Relaxed structures from a DFT study of these cases:
- WCl5 adsorbed on a full inhibitor layer of acetic acid (bound by AcOH + NH2* → C2H3O2* + NH3; 4.3 per nm²) on amorphous Si3N4 with 4.3 NH2 and 4.3 NH per nm²
- the reaction [C2H3O2]* + WCl5 → Cl* + [C2H3O2]WCl4 at a full inhibitor layer of acetic acid (bound by AcOH + NH2* → C2H3O2* + NH3; 4.3 per nm²) on amorphous Si3N4 with 4.3 NH2 and 4.3 NH per nm²
- the reaction N-H* + WCl5 → N-WCl4* + HCl at a full inhibitor layer of acetic acid (bound by AcOH + NH2* → C2H3O2* + NH3; 4.3 per nm²) on amorphous Si3N4 with 4.3 NH2 and 4.3 NH per nm²
- WCl5 adsorbed on a full inhibitor layer of acetic acid (bound by AcOH + NH2* → C2H3O2* + NH3; 4.3 per nm²), less one molecule per cell, on amorphous Si3N4 with 4.3 NH2 and 4.3 NH per nm²
- the reaction N-H* + WCl5 → N-WCl4* + HCl at a full inhibitor layer of acetic acid (bound by AcOH + NH2* → C2H3O2* + NH3; 4.3 per nm²), less one molecule per cell, on amorphous Si3N4 with 4.3 NH2 and 4.3 NH per nm²
- the reaction [C2H3O2]* + WCl5 → Cl* + [C2H3O2]WCl4 at a full inhibitor layer of acetic acid (bound by AcOH + NH2* → C2H3O2* + NH3; 4.3 per nm²), less one molecule per cell, on amorphous Si3N4 with 4.3 NH2 and 4.3 NH per nm²

They can include metastable forms and reference structures, such as a clean host or a free molecule. Learned potentials proposed many of the starting structures, and made any amorphous part.

A slab (C10Cl5H33N41O10Si31W, net moment 1 μB), relaxed in r2SCAN+rVV10 with the first 39 atoms held:
131
Lattice="10.7284 0 0 0.5929 10.8538 0 0 0 27.5" pbc="T T F"
H 2.188 4.547 6
H 5.754 2.33 6.18
H 10.494 4.261 6.169
H 3.997 7.335 6.398
H 6.981 8.052 6.417
H 3.483 2.948 6.589
H 6.258 10.457 6.727
H 5.228 4.859 6.786
Si 1.007 4.577 6.898
H 1.956 8.568 7.009
H 10.335 1.802 7.178
N 3.734 6.919 7.282
Si 5.192 1.868 7.478
N 3.711 2.662 7.536
N 8.811 6.255 7.483
H 2.967 10.382 7.474
N 5.474 0.144 7.553
H 8.732 0.884 7.605
H 11.187 8.916 7.608
N 0.959 6.191 7.706
Si 7.428 7.49 7.714
N 8.138 0.096 7.828
Si 4.791 5.75 7.882
Si 2.231 7.385 7.867
N 10.335 8.554 8.019
N 1.193 3.546 8.275
Si 10.277 6.88 8.401
N 3.258 10.443 8.433
Si 10.619 2.415 8.501
N 6.178 6.616 8.522
Si 6.697 0.455 8.707
N 6.376 2.136 8.839
Si 2.889 3.427 8.774
Si 9.291 9.658 8.783
Si 8.696 4.95 8.914
N 7.897 8.588 8.904
N 9.094 3.269 8.985
N 3.942 4.813 9.137
N 2.371 7.853 9.543
Si 2.269 0.796 9.616
N 0.546 1.152 9.58
Si 3.483 9.259 9.635
Si 7.493 3.037 9.836
N 9.794 5.962 9.792
N 7.27 4.744 9.884
N 3.087 2.267 9.99
N 4.977 8.629 10.014
Si 6.631 8.919 10.034
Si 6.416 6.199 10.214
N 7.107 10.531 10.338
N 9.649 10.532 10.305
Si 3.931 5.085 10.83
N 3.434 10.563 10.803
Si 10.53 0.253 10.897
Si 1.969 7.065 11.103
N 7.028 7.589 11.091
N 5.005 6.286 11.236
N 2.299 5.329 11.275
N 7.777 2.499 11.475
Si 10.023 5.75 11.458
Si 8.428 10.304 11.499
Si 3.675 2.452 11.602
N 4.662 3.797 11.639
Si 4.705 7.938 11.637
N 0.985 9.672 11.588
N 0.387 7.043 11.744
N 10.5 4.098 11.81
N 3.036 7.989 12.142
N 4.757 1.262 12.157
N 10.478 1.348 12.304
Si 9.422 2.751 12.268
Si 1.431 4.226 12.314
N 8.982 8.834 12.305
Si 4.394 10.705 12.252
Si 10.651 8.567 12.405
Si 6.45 1.711 12.506
N 2.213 2.691 12.544
N 8.721 6.025 12.535
Si 7.935 7.51 12.506
H 4.907 4.107 12.577
N 5.266 9.277 12.598
N 7.321 0.306 12.856
Si 2.145 9.353 12.854
Si 1.301 1.368 13.176
H 8.544 5.375 13.293
N 2.943 10.839 13.292
H 5.723 9.21 13.497
H 7.72 0.146 13.772
O 9.081 3.172 13.841
N 0.838 8.836 13.848
O 6.295 2.703 13.853
O 1.3 4.895 13.867
O 7.094 7.719 13.935
O 3.513 5.014 14.223
C 2.376 5.158 14.622
H 0.87 8.289 14.693
O 0.977 1.792 14.792
O 5.288 1.064 15.026
C 5.689 2.201 14.967
C 8.991 2.573 15.049
O 7.287 5.818 15.112
C 7.135 7.015 15.092
O 8.693 1.417 15.208
H 4.989 4.056 15.708
Cl 3.598 8.469 15.676
C 1.499 1.343 15.907
H 10.28 3.986 15.929
H 1.588 6.646 15.893
C 2.009 5.646 15.983
O 1.529 0.131 16.149
C 5.584 3.21 16.059
C 9.308 3.54 16.142
H 8.591 4.362 16.122
H 6.405 8.772 16.097
H 2.661 3.05 16.28
H 6.567 3.614 16.293
C 7.016 7.893 16.295
H 1.229 5.03 16.423
H 8.023 8.244 16.543
H 2.881 5.696 16.63
C 2.011 2.377 16.838
H 5.145 2.748 16.939
H 9.299 3.041 17.108
H 6.625 7.33 17.139
H 1.168 2.959 17.213
Cl 0.64 8.595 17.207
W 2.737 9.548 17.542
H 2.542 1.935 17.672
Cl 4.731 10.661 17.827
Cl 3.358 7.865 18.949
Cl 1.226 0.015 19.196

A slab (C10Cl5H33N41O10Si31W, net moment 1 μB), relaxed in r2SCAN+rVV10 with the first 39 atoms held:
131
Lattice="10.7284 0 0 0.5929 10.8538 0 0 0 27.5" pbc="T T F"
H 2.188 4.547 6
H 5.754 2.33 6.18
H 10.494 4.261 6.169
H 3.997 7.335 6.398
H 6.981 8.052 6.417
H 3.483 2.948 6.589
H 6.258 10.457 6.727
H 5.228 4.859 6.786
Si 1.007 4.577 6.898
H 1.956 8.568 7.009
H 10.335 1.802 7.178
N 3.734 6.919 7.282
Si 5.192 1.868 7.478
N 3.711 2.662 7.536
N 8.811 6.255 7.483
H 2.967 10.382 7.474
N 5.474 0.144 7.553
H 8.732 0.884 7.605
H 11.187 8.916 7.608
N 0.959 6.191 7.706
Si 7.428 7.49 7.714
N 8.138 0.096 7.828
Si 4.791 5.75 7.882
Si 2.231 7.385 7.867
N 10.335 8.554 8.019
N 1.193 3.546 8.275
Si 10.277 6.88 8.401
N 3.258 10.443 8.433
Si 10.619 2.415 8.501
N 6.178 6.616 8.522
Si 6.697 0.455 8.707
N 6.376 2.136 8.839
Si 2.889 3.427 8.774
Si 9.291 9.658 8.783
Si 8.696 4.95 8.914
N 7.897 8.588 8.904
N 9.094 3.269 8.985
N 3.942 4.813 9.137
N 2.371 7.853 9.543
Si 2.265 0.795 9.619
N 0.543 1.152 9.583
Si 3.481 9.261 9.64
Si 7.489 3.037 9.834
N 9.797 5.96 9.784
N 7.268 4.743 9.877
N 3.091 2.262 9.987
N 4.978 8.64 10.027
Si 6.635 8.92 10.037
Si 6.417 6.198 10.215
N 7.113 10.53 10.34
N 9.653 10.525 10.306
Si 3.933 5.087 10.829
N 3.413 10.561 10.818
Si 10.526 0.261 10.908
Si 1.967 7.063 11.102
N 7.032 7.589 11.093
N 5.005 6.289 11.233
N 2.3 5.332 11.267
Si 10.029 5.741 11.441
N 7.767 2.491 11.47
Si 8.437 10.298 11.5
Si 3.678 2.453 11.599
N 4.665 3.798 11.64
Si 4.705 7.938 11.642
N 0.964 9.679 11.616
N 11.111 7.041 11.742
N 10.511 4.093 11.795
N 3.033 7.992 12.14
N 4.753 1.256 12.159
N 10.478 1.358 12.308
Si 9.419 2.759 12.261
Si 1.438 4.231 12.314
N 8.978 8.833 12.332
Si 4.381 10.708 12.267
Si 10.647 8.553 12.43
Si 6.454 1.704 12.511
N 2.224 2.699 12.54
N 8.687 5.977 12.476
Si 7.947 7.49 12.502
H 4.897 4.107 12.582
N 5.256 9.277 12.617
Si 2.139 9.356 12.844
N 7.37 0.329 12.854
Si 1.297 1.403 13.201
H 8.736 5.43 13.327
N 2.925 10.844 13.326
H 5.661 9.186 13.538
H 7.595 0.027 13.789
O 9.024 3.249 13.798
O 1.28 4.942 13.837
O 6.246 2.653 13.888
O 7.036 7.574 13.918
N 0.867 8.786 13.867
O 3.479 5.216 14.187
C 2.332 5.364 14.557
H 0.924 8.121 14.622
O 0.949 1.982 14.743
O 5.418 0.861 14.975
C 5.631 2.051 14.952
C 8.86 2.721 15.03
C 7.689 7.545 15.108
O 8.795 1.538 15.246
O 8.887 7.397 15.169
H 0.62 10.554 15.522
H 4.624 3.795 15.614
H 8.079 4.558 15.78
H 0.9 6.326 15.848
C 1.936 5.993 15.852
C 0.923 1.549 15.983
C 5.257 3.006 16.028
H 2.305 10.472 16.019
C 8.814 3.8 16.059
H 9.785 4.302 16.078
H 2.621 6.805 16.094
C 0.754 0.103 16.227
H 5.944 7.002 16.196
H 6.335 8.718 16.241
C 6.768 7.714 16.27
H 6.149 3.489 16.429
H 2.042 5.241 16.64
H 4.74 2.479 16.823
O 1.044 2.416 16.864
H 8.604 3.389 17.042
H 7.314 7.582 17.201
H 1.055 10.763 17.253
Cl 3.122 3.898 18.627
Cl 10.753 4.645 18.733
Cl 2.462 0.735 18.945
W 1.183 2.662 18.983
Cl 9.948 1.45 19.058
Cl 1.289 2.813 21.233

A slab (C10Cl5H33N41O10Si31W, net moment 1 μB), relaxed in r2SCAN+rVV10 with the first 39 atoms held:
131
Lattice="10.7284 0 0 0.5929 10.8538 0 0 0 27.5" pbc="T T F"
H 2.188 4.547 6
H 5.754 2.33 6.18
H 10.494 4.261 6.169
H 3.997 7.335 6.398
H 6.981 8.052 6.417
H 3.483 2.948 6.589
H 6.258 10.457 6.727
H 5.228 4.859 6.786
Si 1.007 4.577 6.898
H 1.956 8.568 7.009
H 10.335 1.802 7.178
N 3.734 6.919 7.282
Si 5.192 1.868 7.478
N 3.711 2.662 7.536
N 8.811 6.255 7.483
H 2.967 10.382 7.474
N 5.474 0.144 7.553
H 8.732 0.884 7.605
H 11.187 8.916 7.608
N 0.959 6.191 7.706
Si 7.428 7.49 7.714
N 8.138 0.096 7.828
Si 4.791 5.75 7.882
Si 2.231 7.385 7.867
N 10.335 8.554 8.019
N 1.193 3.546 8.275
Si 10.277 6.88 8.401
N 3.258 10.443 8.433
Si 10.619 2.415 8.501
N 6.178 6.616 8.522
Si 6.697 0.455 8.707
N 6.376 2.136 8.839
Si 2.889 3.427 8.774
Si 9.291 9.658 8.783
Si 8.696 4.95 8.914
N 7.897 8.588 8.904
N 9.094 3.269 8.985
N 3.942 4.813 9.137
N 2.371 7.853 9.543
Si 2.265 0.796 9.619
N 0.544 1.152 9.582
Si 3.48 9.261 9.64
Si 7.489 3.037 9.834
N 9.798 5.959 9.784
N 7.267 4.743 9.877
N 3.093 2.261 9.986
N 4.978 8.643 10.03
Si 6.636 8.919 10.037
Si 6.417 6.198 10.215
N 7.113 10.529 10.339
N 9.653 10.527 10.306
Si 3.932 5.088 10.829
N 3.411 10.562 10.819
Si 10.526 0.263 10.908
Si 1.964 7.064 11.102
N 7.034 7.587 11.091
N 5.004 6.291 11.233
N 2.298 5.333 11.264
Si 10.029 5.742 11.442
N 7.765 2.489 11.469
Si 8.438 10.305 11.499
Si 3.678 2.452 11.598
N 4.664 3.798 11.64
Si 4.701 7.939 11.643
N 0.961 9.681 11.617
N 11.108 7.044 11.742
N 10.512 4.096 11.804
N 3.031 7.993 12.141
N 4.753 1.255 12.161
N 10.477 1.36 12.307
Si 9.419 2.76 12.267
Si 1.44 4.232 12.317
N 8.972 8.838 12.334
Si 4.378 10.708 12.268
Si 10.642 8.556 12.431
Si 6.455 1.707 12.511
N 2.224 2.698 12.536
N 8.686 5.98 12.477
Si 7.945 7.492 12.502
H 4.883 4.11 12.585
N 5.258 9.276 12.62
Si 2.136 9.356 12.846
N 7.393 0.349 12.857
Si 1.295 1.405 13.199
H 8.735 5.436 13.33
N 2.923 10.843 13.328
H 5.621 9.172 13.557
O 9.012 3.259 13.796
O 1.305 4.948 13.84
H 8.091 10.815 13.782
O 6.228 2.654 13.892
O 7.039 7.575 13.921
N 0.863 8.786 13.867
O 3.51 5.203 14.168
C 2.368 5.362 14.548
H 0.915 8.121 14.623
O 0.946 1.993 14.735
C 5.619 2.039 14.949
O 5.448 0.842 14.98
C 8.798 2.761 15.033
C 7.696 7.551 15.11
O 8.892 7.388 15.171
O 8.797 1.584 15.285
H 11.295 10.571 15.459
H 5.01 3.976 15.653
H 7.736 4.468 15.7
C 1.993 6.002 15.844
H 0.946 6.298 15.871
C 0.848 1.567 15.972
C 5.204 2.975 16.031
C 8.596 3.87 16.011
H 9.468 4.527 15.994
H 2.655 6.844 16.045
H 2.2 10.482 16.111
C 0.638 0.126 16.217
H 5.907 7.115 16.181
H 6.422 8.797 16.248
C 6.78 7.763 16.269
H 4.324 2.573 16.529
H 2.156 5.271 16.642
H 5.999 3.017 16.78
O 0.952 2.435 16.854
H 8.453 3.479 17.014
H 7.306 7.584 17.202
H 0.848 10.808 17.217
Cl 10.688 4.739 18.606
Cl 3.03 3.844 18.655
Cl 2.215 0.745 19.025
Cl 9.742 1.562 18.994
W 1.011 2.72 18.964
Cl 1.012 2.945 21.209

A slab (C10H33N41O10Si31), relaxed in r2SCAN+rVV10 with the first 39 atoms held:
125
Lattice="10.7284 0 0 0.5929 10.8538 0 0 0 25" pbc="T T F"
H 2.188 4.547 6
H 5.754 2.33 6.18
H 10.494 4.261 6.169
H 3.997 7.335 6.398
H 6.981 8.052 6.418
H 3.483 2.948 6.589
H 6.258 10.457 6.727
H 5.228 4.859 6.786
Si 1.007 4.577 6.898
H 1.956 8.568 7.009
H 10.335 1.802 7.179
N 3.734 6.919 7.282
Si 5.192 1.868 7.478
N 3.711 2.662 7.536
N 8.811 6.255 7.483
H 2.967 10.382 7.474
N 5.474 0.144 7.553
H 8.732 0.884 7.606
H 11.187 8.916 7.608
N 0.959 6.191 7.706
Si 7.428 7.49 7.714
N 8.138 0.096 7.828
Si 4.791 5.75 7.882
Si 2.231 7.385 7.867
N 10.335 8.554 8.019
N 1.193 3.546 8.275
Si 10.277 6.88 8.401
N 3.258 10.443 8.433
Si 10.619 2.415 8.501
N 6.178 6.616 8.522
Si 6.697 0.455 8.707
N 6.376 2.136 8.839
Si 2.889 3.427 8.774
Si 9.291 9.658 8.783
Si 8.696 4.95 8.914
N 7.897 8.588 8.904
N 9.094 3.269 8.985
N 3.942 4.813 9.137
N 2.371 7.853 9.543
Si 2.26 0.793 9.617
N 0.537 1.145 9.575
Si 3.484 9.259 9.635
Si 7.494 3.037 9.84
N 9.795 5.962 9.79
N 7.269 4.744 9.88
N 3.08 2.264 9.989
N 4.978 8.627 10.012
Si 6.632 8.919 10.031
Si 6.418 6.2 10.214
N 7.103 10.53 10.342
N 9.642 10.514 10.315
Si 3.932 5.09 10.83
N 3.417 10.558 10.808
Si 10.516 0.262 10.903
Si 1.97 7.066 11.102
N 7.04 7.59 11.087
N 5.011 6.288 11.24
N 2.299 5.334 11.271
N 7.775 2.504 11.48
Si 10.031 5.747 11.452
Si 8.42 10.298 11.512
Si 3.668 2.455 11.601
N 4.661 3.797 11.634
Si 4.711 7.941 11.638
N 0.965 9.686 11.619
N 0.387 7.047 11.747
N 10.509 4.103 11.821
N 3.038 7.995 12.137
N 4.75 1.263 12.156
N 10.468 1.359 12.291
Si 9.42 2.762 12.282
Si 1.44 4.231 12.325
Si 4.382 10.711 12.256
Si 10.654 8.561 12.431
N 8.979 8.834 12.356
Si 6.441 1.716 12.501
N 2.22 2.7 12.549
N 8.71 5.996 12.513
Si 7.946 7.49 12.502
H 4.904 4.104 12.573
N 5.246 9.282 12.607
Si 2.147 9.362 12.843
N 7.288 0.296 12.864
Si 1.285 1.391 13.197
N 2.938 10.843 13.304
H 8.714 5.462 13.377
H 5.839 9.258 13.422
H 7.77 0.234 13.757
O 6.28 2.721 13.836
O 9.084 3.166 13.862
O 1.306 4.946 13.857
O 6.981 7.6 13.868
N 0.877 8.79 13.876
O 3.507 5.233 14.175
C 2.362 5.355 14.564
H 0.975 8.092 14.598
O 0.861 1.772 14.743
C 5.661 2.269 14.965
C 6.965 6.894 15.017
O 5.264 1.135 15.081
C 9.002 2.523 15.051
O 8.632 1.381 15.168
O 7.82 6.094 15.311
H 4.879 6.904 15.288
H 4.838 4.098 15.611
C 1.672 1.828 15.841
C 5.765 7.225 15.842
C 1.999 5.983 15.876
H 2.737 0.035 15.976
C 5.531 3.342 15.992
H 10.413 3.77 16.014
H 0.926 6.136 15.973
H 2.537 6.926 15.987
H 5.7 8.305 15.989
H 6.49 3.836 16.146
O 2.113 2.879 16.223
C 9.397 3.411 16.184
H 8.752 4.289 16.205
H 1.622 10.718 16.389
C 1.901 0.508 16.499
H 2.333 5.31 16.667
H 5.809 6.71 16.798
H 5.145 2.923 16.916
H 9.337 2.863 17.12
H 2.172 0.654 17.541

A slab (C10Cl5H33N41O10Si31W, net moment 1 μB), relaxed in r2SCAN+rVV10 with the first 39 atoms held:
131
Lattice="10.7284 0 0 0.5929 10.8538 0 0 0 27.5" pbc="T T F"
H 2.188 4.547 6
H 5.754 2.33 6.18
H 10.494 4.261 6.169
H 3.997 7.335 6.398
H 6.981 8.052 6.417
H 3.483 2.948 6.589
H 6.258 10.457 6.727
H 5.228 4.859 6.786
Si 1.007 4.577 6.898
H 1.956 8.568 7.009
H 10.335 1.802 7.178
N 3.734 6.919 7.282
Si 5.192 1.868 7.478
N 3.711 2.662 7.536
N 8.811 6.255 7.483
H 2.967 10.382 7.474
N 5.474 0.144 7.553
H 8.732 0.884 7.605
H 11.187 8.916 7.608
N 0.959 6.191 7.706
Si 7.428 7.49 7.714
N 8.138 0.096 7.828
Si 4.791 5.75 7.882
Si 2.231 7.385 7.867
N 10.335 8.554 8.019
N 1.193 3.546 8.275
Si 10.277 6.88 8.401
N 3.258 10.443 8.433
Si 10.619 2.415 8.501
N 6.178 6.616 8.522
Si 6.697 0.455 8.707
N 6.376 2.136 8.839
Si 2.889 3.427 8.774
Si 9.291 9.658 8.783
Si 8.696 4.95 8.914
N 7.897 8.588 8.904
N 9.094 3.269 8.985
N 3.942 4.813 9.137
N 2.371 7.853 9.543
Si 2.256 0.792 9.618
N 0.532 1.141 9.586
Si 3.479 9.261 9.634
Si 7.491 3.04 9.837
N 9.807 5.961 9.788
N 7.267 4.744 9.872
N 3.089 2.254 9.978
N 4.971 8.636 10.019
Si 6.627 8.923 10.027
Si 6.42 6.203 10.213
N 7.111 10.53 10.34
N 9.652 10.489 10.323
Si 3.935 5.087 10.83
N 3.401 10.552 10.811
Si 10.513 0.259 10.923
Si 1.966 7.062 11.107
N 7.031 7.602 11.08
N 5.009 6.29 11.237
N 2.297 5.335 11.259
N 7.773 2.501 11.476
Si 10.022 5.739 11.452
Si 8.425 10.277 11.513
Si 3.671 2.448 11.592
N 4.668 3.788 11.62
Si 4.704 7.94 11.641
N 0.941 9.677 11.678
N 10.521 4.108 11.825
N 0.386 7.034 11.78
N 3.026 7.993 12.147
N 4.749 1.253 12.152
N 10.46 1.359 12.307
Si 9.423 2.769 12.283
Si 1.452 4.228 12.319
Si 4.374 10.708 12.259
N 8.657 5.965 12.444
N 8.963 8.815 12.384
Si 6.444 1.707 12.487
N 2.206 2.684 12.507
Si 7.917 7.47 12.505
Si 10.633 8.532 12.46
H 4.905 4.096 12.562
N 5.246 9.279 12.611
N 7.331 0.314 12.849
Si 2.16 9.361 12.867
Si 1.292 1.398 13.202
H 8.538 5.359 13.25
N 2.931 10.848 13.299
H 5.722 9.212 13.5
H 7.601 0.081 13.792
O 6.238 2.704 13.831
O 9.107 3.262 13.84
O 1.446 4.835 13.902
O 6.993 7.595 13.891
N 0.886 8.754 13.943
O 3.667 5.18 14.011
C 2.589 5.094 14.563
O 0.801 1.69 14.78
O 7.104 5.539 14.798
C 6.678 6.666 14.831
O 5.513 0.974 15.034
C 5.76 2.171 14.965
C 8.901 2.733 15.061
O 8.395 1.653 15.232
Cl 9.92 6.843 15.247
H 4.816 7.483 15.38
O 2.868 2.236 15.455
C 1.741 1.915 15.736
H 5.092 4.03 15.687
W 0.555 8.57 15.845
C 5.762 7.223 15.862
H 10.329 4.012 15.973
C 2.421 5.26 16.037
C 5.596 3.145 16.071
H 8.668 4.529 16.142
Cl 2.764 9.112 16.109
C 9.317 3.654 16.156
H 1.382 5.244 16.349
H 6.165 8.145 16.285
H 5.135 0.404 16.428
H 6.584 3.463 16.404
H 2.886 6.192 16.358
Cl 9.951 10.217 16.374
H 2.963 4.445 16.52
H 5.583 6.492 16.645
H 5.048 2.689 16.889
C 1.256 1.741 17.139
H 9.244 3.15 17.116
H 0.223 1.415 17.19
H 1.91 1.015 17.626
Cl 5.495 10.716 17.645
H 1.376 2.686 17.672
Cl 0.724 7.489 17.914

A slab (C10Cl4H32N41O10Si31W, net moment 1 μB), relaxed in r2SCAN+rVV10 with the first 39 atoms held:
129
Lattice="10.7284 0 0 0.5929 10.8538 0 0 0 27.5" pbc="T T F"
H 2.188 4.547 6
H 5.754 2.33 6.18
H 10.494 4.261 6.169
H 3.997 7.335 6.398
H 6.981 8.052 6.417
H 3.483 2.948 6.589
H 6.258 10.457 6.727
H 5.228 4.859 6.786
Si 1.007 4.577 6.898
H 1.956 8.568 7.009
H 10.335 1.802 7.178
N 3.734 6.919 7.282
Si 5.192 1.868 7.478
N 3.711 2.662 7.536
N 8.811 6.255 7.483
H 2.967 10.382 7.474
N 5.474 0.144 7.553
H 8.732 0.884 7.605
H 11.187 8.916 7.608
N 0.959 6.191 7.706
Si 7.428 7.49 7.714
N 8.138 0.096 7.828
Si 4.791 5.75 7.882
Si 2.231 7.385 7.867
N 10.335 8.554 8.019
N 1.193 3.546 8.275
Si 10.277 6.88 8.401
N 3.258 10.443 8.433
Si 10.619 2.415 8.501
N 6.178 6.616 8.522
Si 6.697 0.455 8.707
N 6.376 2.136 8.839
Si 2.889 3.427 8.774
Si 9.291 9.658 8.783
Si 8.696 4.95 8.914
N 7.897 8.588 8.904
N 9.094 3.269 8.985
N 3.942 4.813 9.137
N 2.371 7.853 9.543
Si 2.256 0.792 9.619
N 0.532 1.141 9.583
Si 3.479 9.261 9.634
Si 7.49 3.038 9.84
N 9.807 5.962 9.789
N 7.268 4.744 9.874
N 3.087 2.256 9.98
N 4.972 8.639 10.02
Si 6.628 8.924 10.026
Si 6.42 6.202 10.213
N 7.112 10.529 10.337
N 9.652 10.49 10.322
Si 3.935 5.088 10.831
N 3.398 10.551 10.813
Si 10.512 0.262 10.919
Si 1.966 7.061 11.106
N 7.033 7.601 11.078
N 5.009 6.292 11.237
N 2.296 5.335 11.259
N 7.773 2.497 11.478
Si 10.023 5.738 11.452
Si 8.424 10.285 11.511
Si 3.675 2.449 11.594
N 4.668 3.79 11.622
Si 4.704 7.942 11.64
N 0.939 9.68 11.676
N 10.52 4.108 11.825
N 0.386 7.036 11.78
N 4.751 1.252 12.147
N 3.025 7.993 12.146
N 10.462 1.361 12.301
Si 9.418 2.767 12.283
Si 1.451 4.229 12.319
Si 4.377 10.713 12.26
N 8.962 8.819 12.385
Si 6.445 1.712 12.512
N 2.21 2.688 12.513
N 8.664 5.97 12.451
Si 7.918 7.472 12.502
Si 10.632 8.535 12.455
H 4.918 4.09 12.563
N 5.247 9.28 12.612
N 7.351 0.326 12.851
Si 2.164 9.366 12.856
Si 1.29 1.4 13.196
H 8.533 5.354 13.246
N 2.929 10.852 13.299
H 5.7 9.215 13.513
H 7.518 0.011 13.794
O 6.234 2.693 13.848
O 9.099 3.268 13.837
O 1.438 4.84 13.902
O 6.996 7.599 13.89
N 0.893 8.754 13.939
O 3.656 5.201 14.013
C 2.579 5.108 14.562
O 0.775 1.694 14.767
O 7.07 5.534 14.782
C 6.661 6.667 14.815
O 5.503 0.921 15.032
C 5.74 2.103 14.982
C 8.886 2.758 15.064
O 8.413 1.669 15.256
Cl 9.919 6.872 15.276
H 4.77 7.404 15.354
O 2.814 2.269 15.506
C 1.679 1.945 15.746
H 5.069 3.967 15.726
C 5.733 7.224 15.837
W 0.583 8.583 15.838
H 10.279 4.073 15.985
C 2.408 5.275 16.036
C 5.574 3.077 16.096
C 9.261 3.718 16.143
H 8.608 4.588 16.079
Cl 2.803 9.125 16.089
H 6.094 8.185 16.205
H 1.368 5.252 16.348
Cl 10 10.249 16.349
H 6.561 3.39 16.438
H 2.866 6.211 16.357
H 2.955 4.464 16.519
H 5.599 6.518 16.652
H 5.022 2.609 16.903
H 10.792 1.648 17.149
C 1.139 1.778 17.132
H 9.156 3.247 17.117
H 1.615 0.896 17.566
H 1.432 2.637 17.736
Cl 0.759 7.528 17.929

A slab (C10H33N41O10Si31), relaxed in r2SCAN+rVV10 with the first 39 atoms held:
125
Lattice="10.7284 0 0 0.5929 10.8538 0 0 0 25" pbc="T T F"
H 2.188 4.547 6
H 5.754 2.33 6.18
H 10.494 4.261 6.169
H 3.997 7.335 6.398
H 6.981 8.052 6.418
H 3.483 2.948 6.589
H 6.258 10.457 6.727
H 5.228 4.859 6.786
Si 1.007 4.577 6.898
H 1.956 8.568 7.009
H 10.335 1.802 7.179
N 3.734 6.919 7.282
Si 5.192 1.868 7.478
N 3.711 2.662 7.536
N 8.811 6.255 7.483
H 2.967 10.382 7.474
N 5.474 0.144 7.553
H 8.732 0.884 7.606
H 11.187 8.916 7.608
N 0.959 6.191 7.706
Si 7.428 7.49 7.714
N 8.138 0.096 7.828
Si 4.791 5.75 7.882
Si 2.231 7.385 7.867
N 10.335 8.554 8.019
N 1.193 3.546 8.275
Si 10.277 6.88 8.401
N 3.258 10.443 8.433
Si 10.619 2.415 8.501
N 6.178 6.616 8.522
Si 6.697 0.455 8.707
N 6.376 2.136 8.839
Si 2.889 3.427 8.774
Si 9.291 9.658 8.783
Si 8.696 4.95 8.914
N 7.897 8.588 8.904
N 9.094 3.269 8.985
N 3.942 4.813 9.137
N 2.371 7.853 9.543
Si 2.262 0.793 9.617
N 0.54 1.145 9.572
Si 3.48 9.26 9.637
Si 7.49 3.038 9.84
N 9.795 5.962 9.792
N 7.271 4.747 9.883
N 3.082 2.263 9.987
N 4.976 8.629 10.004
Si 6.628 8.924 10.024
Si 6.416 6.202 10.215
N 7.104 10.531 10.34
N 9.646 10.52 10.306
Si 3.935 5.085 10.831
N 3.41 10.558 10.812
Si 10.518 0.263 10.897
Si 1.976 7.063 11.101
N 7.019 7.604 11.098
N 5.009 6.286 11.24
N 2.302 5.331 11.272
N 7.767 2.502 11.48
Si 10.033 5.746 11.456
Si 8.427 10.299 11.501
Si 3.668 2.452 11.599
N 4.664 3.792 11.638
Si 4.723 7.945 11.636
N 0.965 9.687 11.617
N 0.393 7.043 11.746
N 10.508 4.106 11.833
N 4.746 1.256 12.15
N 3.044 7.999 12.133
N 10.461 1.359 12.279
Si 9.414 2.759 12.276
Si 1.444 4.23 12.331
N 8.99 8.833 12.33
Si 4.37 10.712 12.267
Si 10.66 8.558 12.423
Si 6.435 1.706 12.503
N 2.217 2.694 12.542
N 8.715 6.011 12.519
Si 7.951 7.502 12.499
H 4.891 4.1 12.581
N 5.22 9.279 12.633
Si 2.147 9.361 12.84
N 7.29 0.286 12.856
Si 1.274 1.394 13.192
H 8.601 5.407 13.326
H 5.945 9.322 13.332
N 2.924 10.846 13.313
H 7.757 0.209 13.755
O 9.056 3.164 13.85
O 6.262 2.678 13.861
O 1.348 4.935 13.869
O 7.049 7.692 13.89
N 0.879 8.778 13.873
O 3.565 5.155 14.172
C 2.43 5.291 14.575
H 0.984 8.061 14.575
O 0.801 1.775 14.722
C 6.724 6.86 14.902
O 5.271 1.019 15.026
C 5.646 2.166 14.966
C 8.958 2.551 15.049
O 7.272 5.801 15.081
H 4.732 7.505 15.109
O 8.613 1.404 15.192
H 5.602 4.176 15.718
C 5.623 7.428 15.736
C 1.535 1.784 15.87
C 2.094 5.894 15.908
H 10.289 3.906 15.987
H 2.584 6.865 15.996
H 2.466 10.567 16.001
C 5.522 3.155 16.077
H 1.021 5.997 16.052
H 5.883 8.439 16.058
O 2.132 2.768 16.219
C 9.298 3.484 16.164
H 8.586 4.311 16.161
C 1.438 0.5 16.622
H 4.58 2.983 16.593
H 5.421 6.785 16.588
H 2.501 5.244 16.681
H 0.385 0.247 16.76
H 6.339 2.963 16.779
H 9.269 2.957 17.114
H 1.958 0.57 17.572
